Relaxed structures from a DFT study of interstitial O in amorphous In-Ga-Zn oxide (In:Ga:Zn = 1:3:6)

They can include metastable forms and reference structures, such as a clean host or a free molecule. Learned potentials proposed many of the starting structures, and made any amorphous part.

A periodic cell (Ga21In7O85Zn42, charge -2), relaxed in HSE06:
155
Lattice="12.4301 0 0 0 12.4301 0 0 0 12.4301" pbc="T T T"
Ga 8.181 9.512 0.115
O 0.563 4.327 0.237
Zn 3.352 1.553 0.337
Ga 3.618 8.746 0.325
Zn 5.607 11.461 0.336
Zn 6.221 6.832 0.406
Zn 5.169 4.063 0.943
O 3.497 5.172 0.929
O 7.539 11.088 0.89
O 5.014 9.762 1.011
Zn 11.387 3.406 1.122
Ga 8.804 12.402 1.159
Zn 11.277 8.574 1.327
O 4.421 0.227 1.359
Ga 1.933 4.312 1.429
O 9.354 8.965 1.366
O 11.5 6.56 1.468
Zn 9.575 5.898 1.602
O 0.692 9.908 1.688
O 2.485 2.603 1.769
O 2.767 8.122 1.806
O 10.614 12.133 1.8
O 7.792 1.214 1.999
O 9.714 3.94 1.998
O 5.66 6.388 2.147
Zn 5.9 1.111 2.28
O 5.676 3.037 2.502
Zn 0.058 11.53 2.574
Zn 8.116 2.975 2.729
O 12.306 2.916 2.814
In 3.559 6.438 2.801
O 1.634 0.184 2.859
O 1.614 5.38 2.901
Zn 5.126 9.388 2.861
Zn 3.493 12.097 3.037
Ga 1.363 1.944 3.144
O 8.438 6.671 3.132
Ga 1.821 9.226 3.111
Zn 12.382 6.665 3.248
O 11.151 8.363 3.394
In 9.063 8.764 3.431
Ga 6.493 7.136 3.564
O 3.408 10.245 3.631
Zn 10.229 0.057 3.733
Zn 10.665 3.465 3.7
O 6.98 8.993 3.767
O 4.582 7.825 4.026
O 4.928 0.664 4.099
O 9.665 1.824 4.192
In 4.545 2.917 4.225
O 1.473 7.715 4.183
O 0.628 10.408 4.251
O 7.683 3.836 4.405
O 4.018 4.942 4.425
O 9.724 10.743 4.525
O 11.996 0.518 4.626
O 2.393 2.602 4.595
Zn 2.045 4.537 4.617
O 10.828 5.183 4.698
In 8.66 5.561 4.967
In 11.37 9.409 5.168
O 6.716 6.593 5.314
Zn 3.859 9.206 5.257
Ga 0.796 11.859 5.399
Zn 8.237 2.392 5.537
O 9.396 8.203 5.648
O 7.499 0.51 5.752
Ga 5.684 0.568 5.817
Zn 10.92 1.593 5.842
Zn 5.007 5.793 5.922
Zn 7.218 8.49 5.916
O 0.89 5.069 5.986
Zn 1.369 6.939 6.002
Zn 8.632 11.397 6.036
O 5.223 2.349 6.163
O 2.119 0.28 6.267
Ga 11.626 4.348 6.258
O 10.006 3.282 6.439
Zn 1.989 2.229 6.592
O 12.181 8.024 6.586
O 5.327 8.913 6.558
O 12.223 10.878 6.732
O 2.672 9.651 6.8
O 12.417 2.571 6.873
O 3.305 6.417 6.86
O 9.94 0.275 7.132
O 8.672 5.849 7.051
In 10.337 7.142 7.231
O 7.8 10.014 7.154
O 5.074 11.956 7.235
Zn 3.113 11.534 7.382
Zn 0.892 9.384 7.536
O 7.673 2.717 7.587
O 5.673 4.936 7.618
Zn 3.907 8.125 7.614
Ga 5.83 3.124 7.737
O 11.184 5.279 7.847
Zn 5.945 10.248 7.809
O 2.919 3.318 7.875
Zn 9.153 4.132 8.045
Ga 11.255 11.721 8.084
Ga 8.64 1.235 8.158
Ga 2.946 5.132 8.217
Zn 7.114 6.067 8.331
Ga 11.797 2.214 8.601
O 1.423 6.181 8.743
O 7.548 0.063 8.958
O 12.349 0.492 8.97
O 6.875 7.863 9.038
In 8.555 9.363 8.984
O 10.447 10.407 8.952
O 9.972 2.237 9.133
Zn 5.39 0.062 9.23
O 9.941 7.812 9.184
O 5.326 2.165 9.294
Ga 12.36 5.257 9.264
O 3.118 11.889 9.309
O 3.45 8.27 9.41
O 0.736 9.039 9.39
O 0.209 3.481 9.594
O 8.331 5.099 9.631
O 5.487 10.142 9.771
Zn 3.464 2.914 9.909
O 3.598 4.859 9.926
Ga 1.788 7.634 9.914
Zn 3.46 10.14 9.998
Zn 11.336 9.063 10.076
Zn 1.525 0.152 10.226
Zn 9.696 6.367 10.514
Ga 5.872 8.438 10.485
O 11.588 6.106 10.634
Zn 7.94 11.948 10.754
O 8.543 10.144 10.862
O 2.254 1.805 11.065
Ga 6.116 2.039 11.064
Zn 9.62 2.149 11.092
O 6.064 0.182 11.201
O 7.78 2.797 11.295
Zn 0.664 2.866 11.374
Ga 7.746 4.662 11.352
Zn 3.533 5.897 11.5
O 1.836 6.98 11.598
O 4.626 7.594 11.677
O 0.475 11.816 11.723
O 2.605 9.896 11.751
O 9.368 0.332 11.85
O 7.105 8.207 11.897
O 11.851 9.004 11.92
O 11.342 2.18 12.033
O 4.733 2.684 12
O 6.139 5.094 12.016
O 8.976 5.73 12.194
Zn 11.329 0.223 12.32
Zn 0.137 6.308 12.286
Ga 0.848 10.1 12.251

A periodic cell (Ga21In7O84Zn42), relaxed in r2SCAN:
154
Lattice="12.4301 0 0 0 12.4301 0 0 0 12.4301" pbc="T T T"
Ga 8.173 9.548 0.134
O 0.584 4.332 0.255
Zn 5.621 11.45 0.285
Zn 3.473 1.516 0.404
Zn 6.293 6.847 0.424
Ga 3.669 8.79 0.355
Zn 5.206 4.01 0.807
O 3.564 5.157 0.865
O 7.54 11.124 0.91
O 5.081 9.768 1.035
Zn 11.396 3.448 1.136
Ga 8.835 12.411 1.198
O 4.51 0.209 1.396
Ga 1.996 4.323 1.395
Zn 11.255 8.589 1.353
O 9.34 8.961 1.392
O 11.509 6.55 1.493
Zn 9.575 5.901 1.702
O 0.692 9.907 1.714
O 2.576 2.628 1.773
O 2.776 8.129 1.794
O 10.651 12.147 1.846
O 9.685 3.913 2.047
O 7.92 1.176 2.211
O 5.761 6.368 2.159
Zn 6.023 1.004 2.308
O 5.8 2.999 2.342
Zn 7.923 3.13 2.556
Zn 0.074 11.554 2.588
In 3.655 6.447 2.74
O 1.68 0.189 2.797
O 12.319 2.923 2.818
O 1.693 5.415 2.863
Zn 5.224 9.445 2.892
Ga 1.398 1.95 3.104
Zn 0.188 6.822 3.069
Ga 1.888 9.283 3.107
Zn 3.53 12.128 3.052
O 8.485 6.618 3.269
O 11.18 8.348 3.424
In 9.091 8.747 3.484
Ga 6.524 7.154 3.609
O 3.474 10.274 3.64
Zn 10.634 3.303 3.693
Zn 10.231 0.059 3.752
O 7.016 9.009 3.809
O 4.629 7.834 4.018
O 4.957 0.698 4.104
In 4.723 2.962 4.153
O 1.548 7.759 4.166
O 0.683 10.403 4.263
O 7.487 3.741 4.363
O 4.099 4.952 4.388
O 9.727 1.775 4.489
O 2.446 2.619 4.544
O 12.075 0.512 4.597
Zn 2.142 4.553 4.562
O 9.758 10.765 4.575
O 10.559 4.72 5.045
In 8.488 5.404 5.086
In 11.399 9.424 5.197
Zn 3.904 9.207 5.251
Zn 8.011 2.208 5.38
O 6.703 6.617 5.381
Ga 0.842 11.841 5.405
O 7.428 0.392 5.791
O 9.387 8.294 5.754
Ga 5.622 0.531 5.872
Zn 10.984 1.438 5.908
O 0.998 5.136 5.939
Zn 4.972 5.864 5.92
Zn 1.456 7.032 5.973
Zn 7.265 8.527 5.995
O 5.306 2.359 6.135
Zn 8.664 11.381 6.081
O 2.128 0.308 6.305
Ga 11.829 4.41 6.306
Zn 2.062 2.227 6.446
O 12.199 7.983 6.596
O 5.367 8.972 6.563
O 3.277 6.5 6.848
O 2.674 9.634 6.785
O 12.267 10.873 6.758
O 12.224 2.627 6.862
O 8.555 2.867 7.131
O 8.663 5.866 7.132
O 10.004 0.266 7.242
In 10.343 7.135 7.26
O 7.79 10.111 7.28
O 5.003 11.989 7.334
Zn 3.061 11.477 7.39
O 3.082 3.477 7.527
O 5.589 4.96 7.611
Zn 3.979 8.169 7.629
Zn 0.906 9.349 7.553
Ga 4.981 3.24 7.713
O 11.155 5.145 7.893
Zn 5.926 10.303 7.869
Ga 8.861 1.45 8.202
Zn 9.254 4.275 8.241
Ga 2.865 5.22 8.198
Ga 11.321 11.686 8.152
Zn 7.047 6.007 8.372
Ga 11.931 2.224 8.704
O 1.319 6.191 8.711
O 0.014 0.488 8.974
O 6.871 7.832 9.035
In 8.574 9.279 9.022
O 10.464 10.39 9.003
O 5.128 2.163 9.238
O 10.167 2.434 9.245
O 10.005 7.766 9.26
O 3.04 11.824 9.338
Zn 4.934 0.068 9.371
O 7.637 0.868 9.357
Ga 12.344 5.191 9.352
O 3.43 8.18 9.402
O 0.751 9.073 9.417
O 0.516 3.463 9.559
O 8.293 5.14 9.716
O 5.416 10.1 9.778
O 3.519 4.846 9.889
Ga 1.748 7.617 9.91
Zn 3.405 10.042 10.005
Zn 11.353 9.088 10.128
Zn 1.524 0.138 10.328
Zn 3.611 3.011 10.392
Ga 5.887 8.428 10.494
Zn 9.646 6.412 10.647
O 11.49 5.896 10.737
Zn 7.96 11.982 10.704
Ga 6.316 1.927 10.802
O 8.491 10.194 10.853
O 5.973 0.089 11.106
O 2.296 1.759 11.199
Zn 9.631 2.183 11.161
Zn 0.71 2.85 11.427
Ga 7.711 4.679 11.427
O 7.812 2.83 11.45
Zn 3.581 5.956 11.463
O 1.813 6.923 11.571
O 4.641 7.621 11.698
O 0.429 11.767 11.728
O 2.615 9.906 11.78
O 9.383 0.349 11.891
O 4.888 2.58 11.884
O 6.05 5.164 11.916
O 7.154 8.208 11.877
O 11.888 8.907 11.948
O 11.386 2.195 12.058
O 8.884 5.791 12.318
Zn 0.127 6.31 12.3
Ga 0.853 10.067 12.282
Zn 11.341 0.24 12.361
